Relaxed crystal structures

Cs2HfBr4F2 (I4/mmm), relaxed in r2SCAN+rVV10:
{"group": "I4/mmm", "cell": {"a": 7.539, "c": 10.222}, "sites": [["Cs", "4d", 0, 0.5, 0.25], ["Hf", "2a", 0, 0, 0], ["Br", "8h", 0.2473, 0.2473, 0], ["F", "4e", 0, 0, 0.1916]]}

Li2HfF6 (P-31m), relaxed in r2SCAN+rVV10:
{"group": "P-31m", "cell": {"a": 4.91, "c": 4.602}, "sites": [["Li", "2d", "1/3", "2/3", 0.5], ["Hf", "1a", 0, 0, 0], ["F", "6k", 0.3311, 0, 0.2563]]}

HfZrAs2Br2 (Pmm2), relaxed in r2SCAN+rVV10:
{"group": "Pmm2", "cell": {"a": 5.311, "b": 3.81, "c": 7.818}, "sites": [["Hf", "1b", 0, 0.5, 0.118], ["Zr", "1c", 0.5, 0, -0.1195], ["As", "1a", 0, 0, -0.1206], ["As", "1d", 0.5, 0.5, 0.1231], ["Br", "1a", 0, 0, 0.3673], ["Br", "1d", 0.5, 0.5, -0.3731]]}

ZrAsBr (Pmmn), relaxed in r2SCAN+rVV10:
{"group": "Pmmn", "origin": 2, "cell": {"a": 3.831, "b": 5.336, "c": 7.828}, "sites": [["Zr", "2a", 0.25, 0.25, 0.1197], ["As", "2b", 0.25, 0.75, 0.1212], ["Br", "2b", 0.25, 0.75, 0.6283]]}

Li2HfCl4F2 (I4/mmm), relaxed in r2SCAN+rVV10:
{"group": "I4/mmm", "cell": {"a": 4.142, "c": 22.812}, "sites": [["Hf", "2a", 0, 0, 0], ["F", "4c", 0, 0.5, 0], ["Cl", "4e", 0, 0, 0.1027], ["Cl", "4e", 0, 0, 0.2976], ["Li", "4d", 0, 0.5, 0.25]]}

HfCl2F2 (I4/mmm), relaxed in r2SCAN+rVV10:
{"group": "I4/mmm", "cell": {"a": 4.119, "c": 14.023}, "sites": [["Hf", "2a", 0, 0, 0], ["F", "4c", 0, 0.5, 0], ["Cl", "4e", 0, 0, 0.1672]]}

Cu2HfCl4F2 (Fmmm), relaxed in r2SCAN+rVV10:
{"group": "Fmmm", "cell": {"a": 5.86, "b": 5.733, "c": 24.455}, "sites": [["Hf", "4a", 0, 0, 0], ["F", "8e", 0.25, 0.25, 0], ["Cl", "8i", 0, 0, 0.0959], ["Cl", "8i", 0, 0, 0.3131], ["Cu", "8d", 0.25, 0, 0.25]]}

Cu2HfCl4F2 (Fmmm), relaxed in r2SCAN:
{"group": "Fmmm", "cell": {"a": 5.857, "b": 5.78, "c": 25.782}, "sites": [["Hf", "4a", 0, 0, 0], ["F", "8e", 0.25, 0.25, 0], ["Cl", "8i", 0, 0, 0.0911], ["Cl", "8i", 0, 0, 0.3101], ["Cu", "8d", 0.25, 0, 0.25]]}

Au2HfCl4F2 (Fmmm), relaxed in r2SCAN:
{"group": "Fmmm", "cell": {"a": 5.835, "b": 5.897, "c": 26.771}, "sites": [["Hf", "4a", 0, 0, 0], ["F", "8e", 0.25, 0.25, 0], ["Cl", "8i", 0, 0, 0.0877], ["Cl", "8i", 0, 0, 0.3188], ["Au", "8d", 0.25, 0, 0.25]]}

Ag2HfCl4F2 (Fmmm), relaxed in r2SCAN:
{"group": "Fmmm", "cell": {"a": 5.945, "b": 5.788, "c": 26.984}, "sites": [["Hf", "4a", 0, 0, 0], ["F", "8e", 0.25, 0.25, 0], ["Cl", "8i", 0, 0, 0.087], ["Cl", "8i", 0, 0, 0.3188], ["Ag", "8d", 0.25, 0, 0.25]]}

Au2HfCl4F2 (Fmmm), relaxed in r2SCAN+rVV10:
{"group": "Fmmm", "cell": {"a": 5.821, "b": 5.858, "c": 25.318}, "sites": [["Hf", "4a", 0, 0, 0], ["F", "8e", 0.25, 0.25, 0], ["Cl", "8i", 0, 0, 0.0926], ["Cl", "8i", 0, 0, 0.3227], ["Au", "8d", 0.25, 0, 0.25]]}
